Relaxed structures: amorphous Ge64Ba21Ti9Bi6 oxide

A learned potential made each cell by melting and quenching, and DFT then relaxed it at 0 K.

A cell of the glass, with its volume free (Ba8Bi2Ge23O63Ti3), relaxed in r2SCAN+rVV10:
99
Lattice="11.5975 0 0 0 11.5975 0 0 0 11.5975" pbc="T T T"
Ge 1.984 6.549 0.04
O 1.932 1.998 0.239
O 10.745 3.588 0.2
Ge 10.533 5.372 0.302
O 2.112 8.261 0.386
Ge 0.951 0.646 0.477
O 7.815 10.746 0.582
O 11.087 9.378 0.659
O 6.824 6.102 0.96
O 10.96 1.04 1.237
Ge 6.294 7.788 1.245
O 2.325 5.438 1.279
Ge 1.128 9.333 1.348
O 1.718 10.969 1.426
Ba 3.854 3.194 1.673
Ge 10.607 2.687 1.798
O 10.355 5.79 1.947
O 4.756 7.823 2.061
O 7.699 8.356 2.18
Ge 7.804 10.133 2.242
O 8.972 2.764 2.306
O 0.253 3.188 2.904
O 1.122 8.797 3.024
O 6.289 10.667 2.98
Ba 8.066 5.114 3.141
O 9.051 10.947 3.069
O 6.003 3.163 3.359
O 5.119 5.501 3.466
Ba 0.908 5.853 3.473
O 2.746 1.985 3.587
Ge 4.627 7.135 3.717
Ge 1.236 2.351 4.222
Ba 7.548 1.277 4.288
O 2.98 7.417 4.339
O 3.65 10.132 4.438
Bi 10.857 10.707 4.359
Ge 2.26 9.083 4.452
Ti 5.51 9.956 4.524
Ge 5.334 4.016 4.718
O 5.742 8.12 4.651
O 9.835 8.89 4.992
O 0.299 1.19 5.141
O 1.18 3.878 5.153
O 3.753 4.549 5.352
O 8.788 6.393 5.447
O 6.703 4.847 5.526
O 1.113 9.591 5.621
O 9.568 0.299 5.7
O 5.552 2.451 5.811
O 6.412 10.749 5.753
O 11.539 6.353 5.936
Ge 10.167 7.444 5.903
O 10.045 3.585 6.149
Ge 7.558 5.886 6.603
Ti 0.249 4.154 6.691
Ti 10.769 1.285 6.869
Ge 3.327 4.652 7.027
O 6.851 7.337 7.255
Ba 8.506 10.124 7.343
Ge 5.079 2.229 7.451
O 0.555 2.549 7.461
O 1.73 5.082 7.561
O 10.033 7.942 7.578
O 3.53 3.051 7.762
Ge 9.45 3.792 7.832
O 4.328 5.89 7.772
O 11.159 11.498 7.769
O 2.237 8.004 7.899
O 4.857 0.604 8.034
O 8.125 4.928 7.96
Ba 2.025 10.645 8.106
O 9.385 2.098 8.294
O 10.852 4.68 8.449
Bi 0.212 7.075 8.501
O 6.202 3.037 8.552
Ge 3.503 7.156 8.699
Ge 6.436 7.532 8.96
O 4.844 8.261 8.997
O 7.845 8.434 9.479
O 0.26 9.022 9.508
O 6.736 10.882 9.575
Ge 5.124 0.072 9.757
O 6.348 6.011 9.817
Ba 1.624 3.507 9.859
O 2.807 6.305 10.1
Ge 5.646 3.124 10.227
O 9.303 10.393 10.159
O 3.651 10.973 10.156
Ge 10.968 10.018 10.58
O 0.288 11.556 10.559
O 4.177 3.797 10.702
Ge 7.568 9.762 10.685
O 5.776 1.425 10.778
Ba 8.732 1.422 10.877
O 9.147 5.782 10.857
Ge 7.445 5.449 11.03
O 0.301 6.118 11.025
O 7.146 3.715 11.079
O 6.223 8.729 11.398

A cell of the glass, with its volume free (Ba7Bi2Ge23O64Ti4), relaxed in r2SCAN+rVV10:
100
Lattice="11.5186 0 0 0 11.5186 0 0 0 11.5186" pbc="T T T"
Ge 3.779 0.548 0.146
Ba 6.354 2.893 0.147
O 6.789 10.201 0.082
O 9.016 6.09 0.162
O 2.024 0.822 0.406
O 0.686 5.954 0.62
O 8.451 8.475 1.349
O 4.833 1.095 1.369
O 8.448 0.157 1.492
O 11.019 1.922 1.501
O 8.416 3.484 1.5
Ge 9.266 6.947 1.645
O 5.526 7.807 1.586
O 2.773 6.941 1.705
Ge 1.03 1.005 1.826
Ge 9.947 0.627 2.202
Bi 6.85 9.594 2.157
O 10.847 7.322 2.322
O 11.499 11.136 2.311
Ge 1.038 6.552 2.37
Ge 4.118 7.593 2.614
Ge 7.992 4.401 2.89
O 0.887 4.798 2.885
O 1.961 1.801 3.048
O 6.187 4.263 2.958
O 8.421 6.089 2.979
O 3.555 3.944 3.43
O 4.032 9.131 3.53
Ti 1.767 3.56 3.779
O 1.358 7.43 3.849
O 9.617 0.93 3.912
Ba 4.859 1.621 3.982
O 4.457 6.52 4.016
Ge 4.935 4.848 4.098
O 8.377 9.394 4.055
O 8.694 3.648 4.315
Ba 10.998 9.09 4.39
O 5.996 10.882 4.498
O 0.247 2.751 4.91
Ge 4.537 9.826 5.077
Ge 10.807 1.298 5.175
Ge 7.373 10.025 5.281
O 3.515 11.308 5.25
O 2.047 4.201 5.55
O 5.226 4.066 5.631
O 0.215 11.455 5.635
Ge 8.117 2.836 5.722
O 6.834 1.751 5.754
Ba 2.287 6.769 5.993
O 6.056 9 5.973
O 6.137 6.321 6.108
O 9.619 1.995 6.43
O 10.658 4.679 6.382
O 3.565 8.945 6.389
Ge 0.672 3.786 6.574
O 8.239 10.9 6.551
O 0.016 7.761 6.701
O 7.888 4.172 6.939
Bi 2.317 0.071 7.005
O 8.379 8.396 7.189
Ti 5.73 4.87 7.349
Ti 6.746 7.489 7.271
O 3.36 1.919 7.36
O 0.511 2.265 7.522
Ge 9.437 4.775 7.621
O 4.001 5.439 7.826
O 1.211 4.941 7.956
Ge 4.193 9.209 8.037
Ge 8.9 9.956 7.957
O 4.237 10.936 8.098
O 10.005 0.13 8.232
Ba 6.507 0.741 8.163
Ge 10.814 7.548 8.223
Ge 10.457 1.912 8.29
O 9.47 6.329 8.382
O 6.694 6.02 8.48
O 5.6 8.351 8.52
O 5.514 3.269 8.568
O 10.389 9.26 8.724
O 9.703 3.461 8.811
Ge 3.945 2.497 8.889
Ge 2.666 5.086 8.917
O 2.844 8.667 9.025
O 7.861 10.236 9.336
O 0.145 6.942 9.62
O 1.308 10.845 9.629
O 2.892 3.567 9.778
Ti 11.013 11.155 9.807
O 11.059 1.479 9.941
O 4.392 1.359 10.181
O 2.753 6.24 10.217
Ge 2.379 9.688 10.381
O 7.783 1.247 10.451
Ba 7.023 7.652 10.724
Ge 1.317 6.985 10.904
O 9.915 10.712 11.121
Ge 8.151 11.182 11.071
O 3.755 10.35 11.231
Ba 10.482 3.987 11.421
O 1.46 8.654 11.438

A cell of the glass, with its volume free (Ba8Bi2Ge23O63Ti3), relaxed in r2SCAN+rVV10:
99
Lattice="11.5346 0 0 0 11.5346 0 0 0 11.5346" pbc="T T T"
O 6.961 3.73 0.091
O 5.165 10.609 0.079
O 0.533 1.831 0.212
Ge 7.695 2.128 0.224
O 3.573 1.674 0.482
Ge 3.77 11.473 0.636
O 6.226 6.297 0.788
O 0.028 6.577 0.773
O 9.151 5.602 0.928
Ge 7.494 5.164 1.047
O 7.431 9.624 0.987
Ge 9.24 9.888 0.995
O 3.793 8.104 1.384
Ba 11.079 3.85 1.693
O 1.035 9.236 1.713
O 7.516 1.265 1.77
Ge 11.397 7.894 1.854
O 9.828 11.16 2.14
O 9.796 8.584 2.22
Ge 2.715 9.121 2.208
O 3.401 10.848 2.24
O 7.434 4.343 2.63
Ba 5.968 8.128 2.726
Ge 8.879 0.95 2.877
O 9.705 2.343 3.381
O 1.103 4.674 3.612
O 0.334 7.499 3.563
O 5.542 10.846 3.941
O 3.086 9.138 3.977
O 4.929 2.81 4.069
Ge 7.923 4.797 4.213
Ge 3.823 10.739 4.329
O 8.349 0.1 4.379
O 2.528 0.428 4.441
Ge 1.167 6.187 4.39
O 9.661 4.989 4.54
O 7.137 6.337 4.521
Ba 10.283 9.657 4.644
O 7.481 9.166 4.719
O 2.906 6.371 4.763
Ba 2.782 3.396 5.133
Ge 6.891 10.933 5.166
O 11.245 0.505 5.347
Ge 5.915 2.616 5.422
O 7.425 3.586 5.389
O 5.364 7.851 5.501
Ge 1.323 0.185 5.743
Ge 7.269 7.691 5.733
O 9.211 7.562 5.759
Ge 10.074 6.056 5.919
O 6.429 1.012 5.958
O 0.288 6.246 5.965
Ge 4.024 6.891 6.045
O 4.12 10.513 6.134
Ba 9.497 2.162 6.321
O 1.362 10.026 6.341
O 4.351 5.379 6.828
O 2.108 1.236 6.91
O 5.028 2.971 6.945
O 7.242 10.396 6.861
Ge 2.929 9.604 7.037
O 3.06 7.866 7.184
O 9.485 5.207 7.331
O 7.188 7.298 7.464
O 1.902 3.849 7.61
Ge 1.407 2.313 8.156
Ge 5.063 4.369 8.188
O 6.821 4.594 8.298
Ti 8.043 5.895 8.316
Ba 5.012 0.765 8.407
O 11.226 2.098 8.389
O 9.573 9.424 8.443
Ti 8.14 10.557 8.411
O 8.751 0.663 8.524
O 3.203 10.27 8.646
Ba 1.668 5.863 9.162
O 2.277 1.562 9.511
O 4.761 3.101 9.472
O 4.491 5.602 9.518
O 11.064 7.253 9.462
O 0.523 10.046 9.45
Ge 10.71 8.922 9.647
O 6.768 10.134 9.629
O 8.457 6.372 9.965
Ge 2.165 9.689 10.004
Bi 10.524 0.996 10.215
O 2.614 8.076 10.237
O 10.951 4.739 10.435
Ba 5.23 7.929 10.474
O 6.629 1.099 10.811
Ti 10.194 6.161 10.885
Ge 2.084 2.242 11.132
O 2.352 3.969 11.13
Bi 4.549 4.261 11.233
Ge 6.952 10.894 11.248
O 8.806 11.102 11.157
O 9.349 2.41 11.315
O 2.398 10.863 11.274
O 10.245 8.93 11.357

A cell of the glass, with its volume free (Ba7Bi2Ge23O62Ti3), relaxed in r2SCAN+rVV10:
97
Lattice="11.3009 0 0 0 11.3009 0 0 0 11.3009" pbc="T T T"
Ge 7.087 1.391 0.183
Bi 4.523 5.577 0.285
O 8.426 8.005 0.251
O 7.875 11.169 0.323
O 8.02 2.848 0.543
Ba 0.995 3.192 0.79
O 2.422 5.823 0.83
O 1.601 11.048 1.069
O 5.59 1.267 1.187
Ge 7.755 4.463 1.235
O 3.682 3.568 1.291
Ba 5.738 9.652 1.427
Ba 10.23 11.19 1.387
O 8.966 5.706 1.608
Ge 8.507 7.535 1.997
O 6.216 4.476 2.096
Ge 4.483 2.321 2.15
O 6.787 7.085 2.2
O 10.219 7.9 2.414
O 4.167 6.725 2.459
O 0.555 5.64 2.566
Ge 2.388 6.098 2.577
O 8.127 9.337 2.584
Ge 2.413 11.061 2.631
O 3.091 1.358 2.725
O 10.786 2.29 2.864
O 1.728 7.735 3.045
O 3.536 9.752 2.988
O 8.163 3.497 3.245
O 8.55 0.634 3.253
Ge 5.56 6.908 3.478
Ge 11.288 7.059 3.552
O 5.278 2.605 3.709
Ge 9.31 2.194 3.761
Ge 6.485 3.889 3.83
O 1.318 10.598 3.944
Ge 8.216 10.371 4.01
O 2.613 5.112 4.098
O 6.007 8.435 4.199
O 5.862 5.529 4.504
Ti 2.445 8.992 4.487
O 10.488 6.139 4.89
O 0.453 8.277 4.912
O 6.732 10.88 4.873
O 3.626 7.554 5.049
O 9.229 9.68 5.197
O 9.494 2.176 5.47
Ba 0.397 3.53 5.544
Ge 5.729 9.569 5.486
O 6.786 3.674 5.629
Ge 2.95 6.04 5.576
O 4.115 10.154 5.566
Bi 11.143 9.998 6.128
O 2.004 9.356 6.327
O 4 5.054 6.536
O 1.495 6.135 6.533
Ge 11.112 6.778 6.462
Ge 5.729 4.736 6.568
Ba 7.3 1.532 6.946
O 6.542 9.013 6.949
O 1.936 0.624 6.997
O 6.499 6.165 7.235
Ti 3.131 10.562 7.203
O 10.486 5.321 7.324
O 10.654 8.231 7.352
O 4.769 0.229 7.798
O 2.6 3.121 7.847
O 5.552 3.515 7.892
Ge 5.975 7.66 7.95
O 0.048 2.401 8.061
O 9.233 0.657 8.35
Ge 1.64 1.738 8.347
O 4.334 8.146 8.304
Ge 4.027 3.568 8.801
O 9.08 3.495 8.928
O 2.702 10.007 8.895
Ge 10.181 4.883 9.002
Ge 9.999 1.962 9.202
O 7.066 7.816 9.313
Ba 8.874 9.766 9.348
Ge 4.929 0.667 9.487
O 3.787 5.055 9.607
O 9.402 6.41 9.577
O 6.581 1.273 9.754
O 1.653 0.916 9.861
O 4.053 2.145 9.896
Ge 3.887 8.845 9.949
O 0.16 4.739 10.136
Ge 7.908 6.721 10.415
O 4.712 10.479 10.433
O 11.208 9.835 10.484
Ti 1.544 10.433 10.563
O 10.449 1.677 10.826
O 2.38 8.771 10.926
O 7.122 5.283 10.969
O 4.871 7.811 10.987
Ba 0.321 7.099 11.27

A cell of the glass, with its volume free (Ba8Bi2Ge23O63Ti3), relaxed in r2SCAN+rVV10:
99
Lattice="11.5396 0 0 0 11.5396 0 0 0 11.5396" pbc="T T T"
Ge 7.399 2.359 0.092
O 10.61 9.77 0.135
O 4.93 10.368 0.055
O 1.282 0.085 0.23
Ba 2.537 9.146 0.307
Ba 11.376 3.123 0.587
Ge 5.267 3.887 0.729
O 3.496 4.422 0.687
O 8.801 2.104 1.164
O 7.029 3.772 1.381
Ge 8.684 6.464 1.53
Ge 5.553 10.719 1.637
O 3.935 7.567 1.738
O 6.53 0.645 1.924
Ti 10.615 9.473 1.927
O 9.525 4.941 1.951
O 6.502 9.273 2.008
O 9.519 7.929 2.191
Ge 8.595 3.46 2.347
O 0.74 9.197 2.284
Ge 3.163 3.989 2.361
O 1.836 2.844 2.522
O 4.761 3.254 2.49
O 7.204 6.568 2.464
O 9.972 11.044 2.788
O 4.245 11.158 2.8
O 10.236 2.703 3.014
Ge 3.838 6.956 3.304
Ge 10.217 1.037 3.529
O 3.01 5.364 3.45
Bi 5.457 1.247 3.689
Bi 7.306 8.296 3.676
O 7.691 3.32 3.864
O 0.375 0.919 4.162
Ge 1.428 2.394 4.25
O 5.38 7.209 4.257
Ba 2.115 10.181 4.341
O 3.033 7.711 4.706
O 6.348 10.943 4.742
O 2.959 1.635 4.811
O 0.808 3.781 4.938
O 9.157 1.171 4.979
O 11.193 8.442 4.979
Ge 8.394 2.743 5.353
Ba 1.001 6.079 5.559
Ge 4.677 7.778 5.872
O 9.549 3.822 6.102
O 4.287 9.497 6.138
Ge 10.027 8.435 6.215
O 8.849 9.812 6.22
Ge 5.522 10.754 6.237
O 6.987 2.394 6.33
O 4.339 3.422 6.34
O 6.695 5.231 6.424
O 9.126 6.964 6.519
O 6.396 7.951 6.475
Ge 3.38 1.944 6.615
Ba 10.952 0.24 6.711
O 4.551 0.599 6.717
O 1.546 2.025 6.913
O 1.583 10.319 6.866
Ge 5.957 3.744 6.953
O 4.013 6.6 7.001
Ti 7.407 6.704 7.387
O 6.525 10.697 7.708
Ge 9.735 4.022 7.843
O 10.815 8.955 7.755
Ge 8.108 9.924 7.842
O 1.569 7.536 7.876
O 11.335 4.791 7.966
Ge 1.039 9.222 8.051
O 9.666 2.291 8.326
O 8.583 5.127 8.537
Ge 3.125 6.87 8.507
O 3.362 1.917 8.559
O 9.154 11.162 8.624
Ge 1.623 1.833 8.691
O 6.079 3.51 8.681
O 8.028 8.424 8.676
O 2.531 5.212 8.761
O 0.696 0.423 8.996
O 6.525 6.29 8.968
Ge 0.943 4.812 9.366
Ba 5.147 0.508 9.617
Ge 9.122 1.127 9.58
Ge 6.994 4.705 9.695
O 1.036 3.078 9.77
O 3.721 7.831 9.772
O 0.928 9.501 9.781
Ba 10.232 7.549 9.982
O 7.598 0.984 10.416
O 8.13 3.558 10.495
O 0.228 5.524 10.739
Ti 0.101 11.118 10.684
O 10.383 1.031 10.761
O 5.787 5.067 11.038
Ba 5.958 7.71 11.216
O 5.589 2.336 11.429
O 8.397 6.641 11.393

A cell of the glass, with its volume free (Ba7Bi2Ge23O64Ti4), relaxed in r2SCAN+rVV10:
100
Lattice="11.4375 0 0 0 11.4375 0 0 0 11.4375" pbc="T T T"
O 3.867 0.998 0.098
O 5.466 9.027 0.104
O 2.345 6.405 0.204
O 8.208 3.595 0.305
Ti 9.975 4.361 0.324
Ge 7.111 2.255 0.429
Ge 1.833 4.818 0.44
O 10.467 7.926 0.464
Ge 3.998 2.75 0.727
O 5.971 6.24 0.889
Ge 6.593 7.946 0.88
Ti 0.51 0.097 1.327
O 10.519 2.792 1.34
O 3.916 4.47 1.469
O 8.258 7.417 1.75
O 1.199 9.949 1.744
O 10.102 5.383 1.848
Ba 5.206 10.87 1.842
O 10.189 11.401 1.836
O 6.948 1.479 1.931
O 1.404 4.377 2.123
Ge 10.196 7.14 2.078
Ge 5.115 5.474 2.196
O 1.234 1.376 2.45
O 4.196 2.021 2.398
Ge 0.416 2.992 2.475
O 0.512 7.41 2.639
O 6.298 8.547 2.599
O 6.057 4.209 3.086
Ge 7.941 8.238 3.374
Ti 1.078 8.91 3.437
O 8.303 9.979 3.355
Ba 8.594 3.023 3.459
O 4.566 6.501 3.521
Ge 9.796 10.84 3.462
O 2.935 9.217 3.563
Ge 4.985 2.921 3.676
O 9.678 7.69 3.699
O 11.311 3.178 4.107
O 11.343 10.216 4.074
O 4.853 10.857 4.52
O 9.598 0.746 4.576
O 6.073 1.969 4.682
O 3.68 3.398 4.749
O 7.214 7.452 4.824
O 8.757 5.004 5.015
Ge 5.499 6.882 4.97
Ge 3.797 9.538 5.024
Ba 11.412 5.658 5.116
Ba 1.011 1.201 5.305
O 1.045 8.179 5.355
Ge 5.841 0.459 5.563
O 7.423 11.216 5.631
O 4.661 8.22 5.79
O 5.979 5.566 5.979
O 8.768 2.514 6.246
Ti 7.913 5.87 6.216
Ge 8.792 0.738 6.279
O 2.718 10.142 6.299
Ge 3.507 3.906 6.429
O 3.146 5.644 6.421
O 9.607 6.843 6.583
O 2.03 3.064 6.838
Ge 1.54 8.913 6.848
O 4.891 0.489 7.011
O 10.463 0.526 7.035
O 9.275 9.626 7.17
O 10.956 4.092 7.4
Ge 9.336 3.504 7.604
O 4.749 3.556 7.639
O 8.064 4.682 7.733
Ge 8.999 7.971 7.738
O 7.873 0.641 7.939
O 7.361 7.444 7.866
O 2.096 7.753 8.025
O 0.62 9.88 8.027
Ge 3.1 6.273 8.105
Ge 10.451 10.543 8.09
Bi 4.965 1.757 8.7
Bi 1.066 3.34 8.843
O 4.547 6.747 8.865
O 2.857 1.461 8.967
O 2.129 5.127 8.988
Ba 5.493 9.119 8.973
O 9.467 2.627 9.192
O 10.002 8.098 9.226
Ge 8.729 1.029 9.407
Ba 6.516 5.334 9.743
O 9.924 11.161 9.661
O 3.258 10.222 9.91
Ge 2.703 0.341 10.353
O 7.478 1.016 10.621
O 9.206 5.677 10.573
Ge 9.277 7.407 10.692
O 7.6 7.927 10.726
Ba 1.487 8.452 10.743
O 1.056 0.346 11.009
O 0.231 4.51 10.982
O 2.562 3.277 11.232
O 5.572 3.018 11.264
